Relaxed structures from a DFT study of the reaction N-H* + HfCl4 → N-HfCl3* + HCl (first ligand exchange) on TiN(111), with a full layer of NH in the places of the next N

They can include metastable forms and reference structures, such as a clean host or a free molecule. Learned potentials proposed many of the starting structures, and made any amorphous part.

A slab (H12N48O12Ti48), relaxed in r2SCAN+rVV10 with the first 48 atoms held:
120
Lattice="10.3475 0 0 -5.1737 8.9612 0 0 0 27.5" pbc="T T F"
O 1.725 0 6
O 6.898 0 6
O -0.862 1.494 6
O 4.311 1.494 6
O 1.725 2.987 6
O 6.898 2.987 6
O -0.862 4.481 6
O 4.311 4.481 6
O -3.449 5.974 6
O 1.725 5.974 6
O -0.862 7.468 6
O 4.312 7.468 6
Ti 3.449 0 6.95
Ti 8.623 0 6.95
Ti 0.862 1.494 6.95
Ti 6.036 1.494 6.95
Ti -1.725 2.987 6.95
Ti 3.449 2.987 6.95
Ti 0.862 4.481 6.95
Ti 6.036 4.481 6.95
Ti -1.725 5.974 6.95
Ti 3.449 5.974 6.95
Ti -4.311 7.468 6.95
Ti 0.862 7.468 6.95
N 0 0 8.169
N 5.174 0 8.169
N 2.587 1.494 8.169
N 7.761 1.494 8.169
N 0 2.987 8.169
N 5.174 2.987 8.169
N -2.587 4.481 8.169
N 2.587 4.481 8.169
N 0 5.974 8.169
N 5.174 5.974 8.169
N -2.587 7.468 8.169
N 2.587 7.468 8.169
Ti 1.725 0 9.389
Ti 6.898 0 9.389
Ti -0.862 1.494 9.389
Ti 4.311 1.494 9.389
Ti 1.725 2.987 9.389
Ti 6.898 2.987 9.389
Ti -0.862 4.481 9.389
Ti 4.311 4.481 9.389
Ti -3.449 5.974 9.389
Ti 1.725 5.974 9.389
Ti -0.862 7.468 9.389
Ti 4.312 7.468 9.389
N 3.449 0 10.611
N 8.623 0 10.61
N 0.862 1.494 10.61
N 6.036 1.494 10.611
N -1.725 2.988 10.611
N 3.449 2.987 10.61
N 0.863 4.481 10.612
N 6.036 4.481 10.609
N -1.724 5.974 10.611
N 3.449 5.975 10.611
N -4.311 7.468 10.61
N 0.862 7.468 10.61
Ti 0.001 0 11.833
Ti 5.174 0 11.834
Ti 2.587 1.494 11.834
Ti 7.761 1.494 11.833
Ti 0 2.987 11.835
Ti 5.175 2.989 11.833
Ti -2.588 4.481 11.833
Ti 2.588 4.481 11.835
Ti 0 5.975 11.835
Ti 5.175 5.974 11.834
Ti -2.587 7.468 11.834
Ti 2.587 7.47 11.834
N 1.725 0 13.052
N 6.898 0 13.052
N -0.862 1.493 13.051
N 4.311 1.493 13.051
N 1.724 2.987 13.052
N 6.898 2.987 13.051
N -0.863 4.481 13.051
N 4.312 4.481 13.052
N -3.449 5.974 13.052
N 1.725 5.974 13.052
N -0.862 7.468 13.052
N 4.311 7.467 13.051
Ti 8.624 0.003 14.285
Ti 0.864 1.495 14.284
Ti 6.036 1.492 14.284
Ti -1.724 2.988 14.284
Ti 3.45 2.988 14.284
Ti 0.863 4.481 14.286
Ti 6.035 4.481 14.285
Ti -1.726 5.974 14.284
Ti 3.449 5.976 14.286
Ti -4.311 7.47 14.285
Ti 0.863 7.467 14.284
Ti -1.724 8.96 14.285
N 0 0.001 15.356
N 5.174 -0.001 15.356
N 2.587 1.493 15.356
N 7.761 1.494 15.356
N 0 2.987 15.356
N 5.174 2.987 15.356
N -2.587 4.48 15.356
N 2.587 4.481 15.355
N 0 5.974 15.356
N 5.174 5.975 15.356
N -2.587 7.467 15.356
N 2.587 7.468 15.356
H 0 0.001 16.37
H 5.175 0 16.371
H 2.588 1.494 16.37
H 7.76 1.494 16.371
H -0.002 2.987 16.37
H 5.175 2.984 16.37
H 2.587 4.479 16.37
H 7.76 4.477 16.37
H -0.001 5.974 16.37
H 5.175 5.975 16.37
H -2.585 7.467 16.371
H 2.585 7.47 16.37

A slab (Cl4H12HfN48O12Ti48), relaxed in r2SCAN+rVV10 with the first 48 atoms held:
125
Lattice="10.3475 0 0 -5.1737 8.9612 0 0 0 27.5" pbc="T T F"
O 1.725 0 6
O 6.898 0 6
O -0.862 1.494 6
O 4.311 1.494 6
O 1.725 2.987 6
O 6.898 2.987 6
O -0.862 4.481 6
O 4.311 4.481 6
O -3.449 5.974 6
O 1.725 5.974 6
O -0.862 7.468 6
O 4.312 7.468 6
Ti 3.449 0 6.95
Ti 8.623 0 6.95
Ti 0.862 1.494 6.95
Ti 6.036 1.494 6.95
Ti -1.725 2.987 6.95
Ti 3.449 2.987 6.95
Ti 0.862 4.481 6.95
Ti 6.036 4.481 6.95
Ti -1.725 5.974 6.95
Ti 3.449 5.974 6.95
Ti -4.311 7.468 6.95
Ti 0.862 7.468 6.95
N 0 0 8.169
N 5.174 0 8.169
N 2.587 1.494 8.169
N 7.761 1.494 8.169
N 0 2.987 8.169
N 5.174 2.987 8.169
N -2.587 4.481 8.169
N 2.587 4.481 8.169
N 0 5.974 8.169
N 5.174 5.974 8.169
N -2.587 7.468 8.169
N 2.587 7.468 8.169
Ti 1.725 0 9.389
Ti 6.898 0 9.389
Ti -0.862 1.494 9.389
Ti 4.311 1.494 9.389
Ti 1.725 2.987 9.389
Ti 6.898 2.987 9.389
Ti -0.862 4.481 9.389
Ti 4.311 4.481 9.389
Ti -3.449 5.974 9.389
Ti 1.725 5.974 9.389
Ti -0.862 7.468 9.389
Ti 4.312 7.468 9.389
N 3.447 0.004 10.613
N 0.863 1.497 10.611
N 6.034 1.492 10.612
N 3.446 2.991 10.61
N 8.62 2.984 10.61
N 0.861 4.483 10.612
N 6.036 4.478 10.611
N -1.727 5.971 10.613
N 3.453 5.976 10.609
N -4.308 7.468 10.611
N 0.863 7.468 10.61
N 3.453 8.96 10.609
Ti 0.008 0.001 11.824
Ti 2.584 1.509 11.841
Ti 7.761 1.485 11.831
Ti -0.007 2.991 11.828
Ti 5.167 2.984 11.828
Ti 2.587 4.491 11.831
Ti 7.758 4.466 11.841
Ti -0.005 5.985 11.834
Ti 5.181 5.974 11.824
Ti -2.58 7.468 11.839
Ti 2.594 7.468 11.834
Ti -0.005 8.952 11.834
N 1.723 0.005 13.048
N 4.306 1.492 13.05
N 1.729 5.982 13.043
N 6.896 5.969 13.048
N 4.318 7.468 13.047
N 1.729 8.953 13.043
N -0.86 1.497 13.053
N 1.722 2.997 13.054
N 6.895 2.977 13.055
N -0.868 4.482 13.05
N 4.313 4.477 13.053
N -0.86 7.468 13.067
Ti 6.05 1.507 14.236
Ti 0.875 4.469 14.235
Ti 8.622 0.003 14.295
Ti 0.864 1.495 14.306
Ti -1.726 2.993 14.325
Ti 3.448 2.982 14.324
Ti 6.038 4.481 14.306
Ti -1.738 5.977 14.28
Ti 3.448 5.973 14.297
Ti 0.9 7.468 14.264
Ti 6.031 7.469 14.276
Ti -1.739 8.96 14.28
N 2.583 1.499 15.34
N 7.753 1.487 15.34
N 2.579 4.488 15.34
N 7.756 4.476 15.34
N 0.001 3.009 15.356
N 5.174 2.966 15.356
N 5.181 5.976 15.354
N -2.578 7.468 15.363
N 2.601 7.468 15.35
N -5.167 8.96 15.353
N -0.031 6.049 15.453
N -0.03 8.887 15.453
H 5.427 0.593 16.188
H 0.255 5.383 16.188
H -2.862 7.465 16.344
H 2.649 1.367 16.354
H 7.693 1.417 16.357
H 0.032 2.994 16.374
H 5.203 2.981 16.374
H -2.526 4.608 16.355
H 2.518 4.556 16.357
H 5.175 5.981 16.371
H 2.625 7.471 16.371
H 5.173 8.955 16.371
Hf -0.31 7.468 17.214
Cl 3.26 0.125 18.135
Cl 6.526 0.089 18.147
Cl -1.927 5.862 18.134
Cl 1.34 5.873 18.148

A slab (Cl4H12HfN48O12Ti48), relaxed in r2SCAN+rVV10 with the first 48 atoms held:
125
Lattice="10.3475 0 0 -5.1737 8.9612 0 0 0 27.5" pbc="T T F"
O 1.725 0 6
O 6.898 0 6
O -0.862 1.494 6
O 4.312 1.494 6
O 1.725 2.987 6
O 6.898 2.987 6
O -0.862 4.481 6
O 4.312 4.481 6
O -3.449 5.974 6
O 1.725 5.974 6
O -0.862 7.468 6
O 4.312 7.468 6
Ti 3.449 0 6.95
Ti 8.623 0 6.95
Ti 0.862 1.494 6.95
Ti 6.036 1.494 6.95
Ti -1.725 2.987 6.95
Ti 3.449 2.987 6.95
Ti 0.862 4.481 6.95
Ti 6.036 4.481 6.95
Ti -1.725 5.974 6.95
Ti 3.449 5.974 6.95
Ti -4.312 7.468 6.95
Ti 0.862 7.468 6.95
N 0 0 8.17
N 5.174 0 8.17
N 2.587 1.494 8.17
N 7.761 1.494 8.17
N 0 2.987 8.17
N 5.174 2.987 8.17
N -2.587 4.481 8.17
N 2.587 4.481 8.17
N 0 5.974 8.17
N 5.174 5.974 8.17
N -2.587 7.468 8.17
N 2.587 7.468 8.17
Ti 1.725 0 9.389
Ti 6.898 0 9.389
Ti -0.862 1.494 9.389
Ti 4.312 1.494 9.389
Ti 1.725 2.987 9.389
Ti 6.898 2.987 9.389
Ti -0.862 4.481 9.389
Ti 4.312 4.481 9.389
Ti -3.449 5.974 9.389
Ti 1.725 5.974 9.389
Ti -0.862 7.468 9.389
Ti 4.312 7.468 9.389
N 3.449 0.001 10.611
N 8.623 0 10.61
N 0.863 1.494 10.61
N 6.036 1.494 10.612
N -1.724 2.988 10.611
N 3.45 2.987 10.611
N 0.863 4.481 10.612
N 6.036 4.481 10.61
N -1.724 5.974 10.61
N 3.45 5.975 10.612
N -4.312 7.468 10.611
N 0.863 7.468 10.609
Ti -0.001 0.001 11.833
Ti 2.587 1.496 11.835
Ti 7.764 1.494 11.833
Ti -0.001 2.986 11.835
Ti 5.174 2.99 11.835
Ti -2.586 4.482 11.833
Ti 2.589 4.48 11.836
Ti 0 5.977 11.833
Ti 5.175 5.975 11.835
Ti -2.588 7.466 11.832
Ti 2.586 7.471 11.833
Ti 0.001 8.96 11.832
N 1.725 5.975 13.05
N -0.862 7.467 13.05
N -3.45 8.96 13.049
N 6.9 0 13.051
N -0.863 1.493 13.053
N 4.311 1.496 13.052
N 1.727 2.987 13.053
N 6.9 2.988 13.05
N -0.864 4.481 13.051
N 4.311 4.48 13.055
N -3.449 5.975 13.053
N 4.312 7.468 13.052
Ti 8.624 0.001 14.288
Ti 0.86 1.497 14.281
Ti 6.037 1.49 14.281
Ti 3.45 2.988 14.303
Ti 8.621 2.987 14.29
Ti 0.861 4.48 14.281
Ti 6.036 4.484 14.285
Ti -1.725 5.975 14.288
Ti 3.452 5.977 14.284
Ti -4.309 7.472 14.289
Ti 0.866 7.465 14.286
Ti -1.721 8.96 14.281
N 0.002 8.958 15.347
N 0.003 0.002 15.358
N 2.591 1.49 15.352
N 7.758 1.494 15.358
N 0 2.987 15.353
N 5.177 2.988 15.356
N 2.584 4.481 15.352
N 7.759 4.481 15.358
N 0.001 5.974 15.355
N 5.176 5.977 15.352
N -2.585 7.471 15.358
N 2.588 7.467 15.358
H -0.003 0.008 16.373
H 5.168 0 16.361
H 2.542 1.447 16.363
H 7.749 1.492 16.373
H 0.012 2.991 16.368
H 5.243 2.97 16.368
H 2.561 4.531 16.365
H 7.755 4.482 16.373
H -0.007 5.979 16.37
H 5.171 5.977 16.366
H -2.582 7.49 16.372
H 2.583 7.465 16.373
Cl 5.223 1.332 18.682
Cl 1.498 2.083 18.711
Cl 4.038 4.92 18.665
Hf 3.584 2.785 19.43
Cl 3.6 2.798 21.732

A slab (Cl3H11HfN48O12Ti48), relaxed in r2SCAN+rVV10 with the first 48 atoms held:
123
Lattice="10.3475 0 0 -5.1737 8.9612 0 0 0 27.5" pbc="T T F"
O 1.725 0 6
O 6.898 0 6
O -0.862 1.494 6
O 4.311 1.494 6
O 1.725 2.987 6
O 6.898 2.987 6
O -0.862 4.481 6
O 4.311 4.481 6
O -3.449 5.974 6
O 1.725 5.974 6
O -0.862 7.468 6
O 4.312 7.468 6
Ti 3.449 0 6.95
Ti 8.623 0 6.95
Ti 0.862 1.494 6.95
Ti 6.036 1.494 6.95
Ti -1.725 2.987 6.95
Ti 3.449 2.987 6.95
Ti 0.862 4.481 6.95
Ti 6.036 4.481 6.95
Ti -1.725 5.974 6.95
Ti 3.449 5.974 6.95
Ti -4.311 7.468 6.95
Ti 0.862 7.468 6.95
N 0 0 8.169
N 5.174 0 8.169
N 2.587 1.494 8.169
N 7.761 1.494 8.169
N 0 2.987 8.169
N 5.174 2.987 8.169
N -2.587 4.481 8.169
N 2.587 4.481 8.169
N 0 5.974 8.169
N 5.174 5.974 8.169
N -2.587 7.468 8.169
N 2.587 7.468 8.169
Ti 1.725 0 9.389
Ti 6.898 0 9.389
Ti -0.862 1.494 9.389
Ti 4.311 1.494 9.389
Ti 1.725 2.987 9.389
Ti 6.898 2.987 9.389
Ti -0.862 4.481 9.389
Ti 4.311 4.481 9.389
Ti -3.449 5.974 9.389
Ti 1.725 5.974 9.389
Ti -0.862 7.468 9.389
Ti 4.312 7.468 9.389
N 3.451 0 10.61
N 8.627 0 10.611
N 0.869 1.495 10.608
N 6.036 1.493 10.609
N -1.724 2.986 10.61
N 3.45 2.993 10.614
N 0.864 4.481 10.612
N 6.03 4.484 10.614
N -1.729 5.969 10.608
N 3.448 5.977 10.614
N 0.86 7.464 10.611
N 6.035 7.467 10.612
Ti 0.014 0.008 11.833
Ti 5.177 0.007 11.826
Ti 2.597 1.496 11.834
Ti 7.754 1.494 11.826
Ti 0.002 2.982 11.824
Ti 5.178 2.981 11.832
Ti 2.589 4.489 11.841
Ti 7.754 4.474 11.834
Ti -0.014 5.966 11.832
Ti 5.167 5.977 11.841
Ti -2.582 7.463 11.823
Ti 2.582 7.477 11.837
N 6.892 0.011 13.048
N 4.315 1.501 13.05
N 9.486 1.487 13.04
N 6.89 2.987 13.05
N -0.868 4.466 13.05
N -0.857 7.463 13.04
N -3.434 8.959 13.049
N 1.727 2.986 13.054
N 4.303 4.495 13.065
N 1.727 5.973 13.052
N 6.898 5.971 13.053
N 4.31 7.465 13.052
Ti -1.714 2.983 14.246
Ti -1.725 8.95 14.246
Ti 0.879 1.494 14.297
Ti 6.027 1.509 14.26
Ti 3.458 2.996 14.308
Ti 0.853 4.478 14.295
Ti 6.025 4.479 14.308
Ti -1.732 5.961 14.296
Ti 0.863 7.437 14.26
Ti -4.303 7.475 14.293
Ti 3.477 8.947 14.261
Ti 3.417 6.033 14.37
N 0.026 0.006 15.321
N 5.171 2.992 15.346
N -0.018 5.954 15.322
N 2.609 1.485 15.354
N -0.006 2.973 15.351
N 2.576 4.486 15.361
N 7.757 4.458 15.354
N 5.175 5.987 15.361
N -2.571 7.466 15.351
N 2.559 7.516 15.365
N 7.744 1.419 15.459
N 0.073 8.939 15.46
H 10.266 -0.001 16.338
H 4.629 0.066 16.272
H 7.974 2 16.271
H 0.04 6.046 16.338
H 2.583 1.489 16.37
H 5.244 2.867 16.36
H 0.001 2.983 16.368
H -2.582 4.482 16.37
H 2.561 4.513 16.378
H 5.161 6.015 16.378
H -2.585 7.464 16.368
Hf 1.84 8.761 16.907
Cl 5.957 1.642 18.174
Cl 0.739 7.059 18.216
Cl 3.866 8.853 18.216

A slab (Cl3H11HfN48O12Ti48), relaxed in r2SCAN+rVV10 with the first 48 atoms held:
123
Lattice="10.3475 0 0 -5.1737 8.9612 0 0 0 27.5" pbc="T T F"
O 1.725 0 6
O 6.898 0 6
O -0.862 1.494 6
O 4.312 1.494 6
O 1.725 2.987 6
O 6.898 2.987 6
O -0.862 4.481 6
O 4.312 4.481 6
O -3.449 5.974 6
O 1.725 5.974 6
O -0.862 7.468 6
O 4.312 7.468 6
Ti 3.449 0 6.95
Ti 8.623 0 6.95
Ti 0.862 1.494 6.95
Ti 6.036 1.494 6.95
Ti -1.725 2.987 6.95
Ti 3.449 2.987 6.95
Ti 0.862 4.481 6.95
Ti 6.036 4.481 6.95
Ti -1.725 5.974 6.95
Ti 3.449 5.974 6.95
Ti -4.312 7.468 6.95
Ti 0.862 7.468 6.95
N 0 0 8.17
N 5.174 0 8.17
N 2.587 1.494 8.17
N 7.761 1.494 8.17
N 0 2.987 8.17
N 5.174 2.987 8.17
N -2.587 4.481 8.17
N 2.587 4.481 8.17
N 0 5.974 8.17
N 5.174 5.974 8.17
N -2.587 7.468 8.17
N 2.587 7.468 8.17
Ti 1.725 0 9.389
Ti 6.898 0 9.389
Ti -0.862 1.494 9.389
Ti 4.312 1.494 9.389
Ti 1.725 2.987 9.389
Ti 6.898 2.987 9.389
Ti -0.862 4.481 9.389
Ti 4.312 4.481 9.389
Ti -3.449 5.974 9.389
Ti 1.725 5.974 9.389
Ti -0.862 7.468 9.389
Ti 4.312 7.468 9.389
N 8.621 0.004 10.61
N 0.861 1.493 10.609
N 6.036 1.492 10.613
N -1.727 2.994 10.608
N 3.447 2.981 10.608
N 0.862 4.483 10.613
N 6.035 4.482 10.609
N -1.719 5.977 10.614
N 3.448 5.971 10.611
N -4.311 7.468 10.609
N 0.866 7.468 10.613
N -1.719 8.958 10.615
Ti 2.584 1.485 11.834
Ti 7.762 1.51 11.833
Ti -0.006 2.985 11.824
Ti 5.168 2.991 11.823
Ti -2.589 4.491 11.834
Ti 2.588 4.464 11.833
Ti 0.006 5.981 11.841
Ti 5.178 5.98 11.826
Ti -2.594 7.468 11.833
Ti 2.597 7.469 11.836
Ti -5.169 8.956 11.826
Ti 0.007 8.956 11.841
N 9.479 1.491 13.041
N 1.715 2.975 13.05
N 6.889 2.999 13.049
N 4.305 4.483 13.041
N 4.325 7.468 13.048
N 4.309 1.492 13.053
N -0.865 4.482 13.053
N -3.444 5.982 13.051
N 1.723 5.976 13.052
N -0.845 7.468 13.066
N -3.444 8.954 13.05
N 1.723 8.959 13.052
Ti 0.854 1.5 14.247
Ti 6.026 4.476 14.246
Ti 8.597 0.017 14.261
Ti 6.038 1.504 14.294
Ti -1.733 3.003 14.298
Ti 3.442 2.974 14.298
Ti 0.864 4.471 14.294
Ti -1.722 5.985 14.308
Ti 3.423 5.96 14.262
Ti -4.293 7.469 14.261
Ti -1.721 8.95 14.308
Ti 0.93 7.468 14.37
N 7.753 1.52 15.322
N 2.579 4.455 15.321
N -2.581 7.468 15.347
N 5.185 0.007 15.362
N 2.569 1.479 15.354
N -0.009 2.975 15.351
N 5.165 3 15.351
N 7.742 4.495 15.354
N 0.011 5.967 15.361
N 2.643 7.468 15.365
N 5.118 6.027 15.46
N 5.117 8.91 15.46
H 0.331 0.44 16.271
H 7.802 1.421 16.338
H 2.627 4.551 16.338
H 5.505 5.536 16.273
H 5.215 0.008 16.378
H 2.587 1.498 16.37
H -0.003 2.986 16.368
H 5.172 2.988 16.368
H 7.759 4.475 16.371
H 0.043 5.965 16.378
H -2.722 7.468 16.361
Hf 4.081 7.468 16.907
Cl 8.322 0.308 18.217
Cl 3.153 5.665 18.216
Cl -4.144 7.473 18.176

A slab (Cl3H11HfN48O12Ti48), relaxed in r2SCAN+rVV10 with the first 48 atoms held:
123
Lattice="10.3475 0 0 -5.1737 8.9612 0 0 0 27.5" pbc="T T F"
O 1.725 0 6
O 6.898 0 6
O -0.862 1.494 6
O 4.311 1.494 6
O 1.725 2.987 6
O 6.898 2.987 6
O -0.862 4.481 6
O 4.311 4.481 6
O -3.449 5.974 6
O 1.725 5.974 6
O -0.862 7.468 6
O 4.312 7.468 6
Ti 3.449 0 6.95
Ti 8.623 0 6.95
Ti 0.862 1.494 6.95
Ti 6.036 1.494 6.95
Ti -1.725 2.987 6.95
Ti 3.449 2.987 6.95
Ti 0.862 4.481 6.95
Ti 6.036 4.481 6.95
Ti -1.725 5.974 6.95
Ti 3.449 5.974 6.95
Ti -4.311 7.468 6.95
Ti 0.862 7.468 6.95
N 0 0 8.169
N 5.174 0 8.169
N 2.587 1.494 8.169
N 7.761 1.494 8.169
N 0 2.987 8.169
N 5.174 2.987 8.169
N -2.587 4.481 8.169
N 2.587 4.481 8.169
N 0 5.974 8.169
N 5.174 5.974 8.169
N -2.587 7.468 8.169
N 2.587 7.468 8.169
Ti 1.725 0 9.389
Ti 6.898 0 9.389
Ti -0.862 1.494 9.389
Ti 4.311 1.494 9.389
Ti 1.725 2.987 9.389
Ti 6.898 2.987 9.389
Ti -0.862 4.481 9.389
Ti 4.311 4.481 9.389
Ti -3.449 5.974 9.389
Ti 1.725 5.974 9.389
Ti -0.862 7.468 9.389
Ti 4.312 7.468 9.389
N 3.451 0.001 10.612
N 8.617 0.003 10.614
N 0.858 1.488 10.607
N 6.035 1.496 10.614
N 3.447 2.983 10.61
N 8.622 2.987 10.612
N 0.864 4.481 10.61
N 6.041 4.481 10.61
N -1.717 5.975 10.607
N 3.449 5.974 10.609
N -4.311 7.466 10.61
N 0.863 7.474 10.614
Ti 5.176 0.008 11.84
Ti 2.572 1.487 11.832
Ti 7.753 1.497 11.84
Ti 0.005 2.982 11.823
Ti 5.169 2.997 11.835
Ti -2.573 4.49 11.832
Ti 2.59 4.487 11.826
Ti 0.01 5.977 11.835
Ti 5.167 5.974 11.825
Ti -2.585 7.462 11.823
Ti 2.59 7.462 11.832
Ti 5.167 8.955 11.833
N 1.73 2.983 13.04
N -0.847 4.479 13.049
N 4.305 4.492 13.049
N 1.729 5.981 13.05
N 6.9 5.967 13.04
N 4.303 7.468 13.049
N -3.455 8.947 13.049
N 6.89 0.015 13.065
N 4.314 1.493 13.051
N 9.485 1.49 13.053
N 6.898 2.984 13.051
N -0.86 7.467 13.054
Ti 0.863 4.47 14.246
Ti -4.302 7.464 14.247
Ti 8.612 -0.001 14.308
Ti 0.855 1.48 14.297
Ti -1.715 2.995 14.293
Ti 3.451 2.956 14.261
Ti 6.063 4.464 14.26
Ti -1.709 5.974 14.297
Ti 3.441 5.99 14.26
Ti 0.871 7.475 14.308
Ti -1.734 8.956 14.294
Ti 6.004 1.549 14.369
N 2.57 1.474 15.321
N -2.561 4.486 15.321
N 2.585 7.472 15.346
N 5.162 0.006 15.361
N 7.762 1.507 15.361
N 0.016 2.986 15.351
N 5.146 3.035 15.365
N 0.022 5.966 15.354
N -2.594 7.453 15.352
N 5.17 8.939 15.354
N 2.661 4.458 15.459
N 5.157 5.899 15.459
H 2.629 1.561 16.338
H 2.042 4.547 16.271
H 7.678 4.478 16.338
H 5.393 6.478 16.271
H 0.003 0.002 16.37
H 5.147 0.034 16.378
H 7.745 1.539 16.377
H 0.001 2.984 16.367
H -0.004 5.969 16.37
H 2.656 7.348 16.359
H -2.585 7.463 16.368
Hf 4.427 4.28 16.907
Cl 3.334 2.572 18.216
Cl 6.453 4.38 18.215
Cl 3.36 6.117 18.174
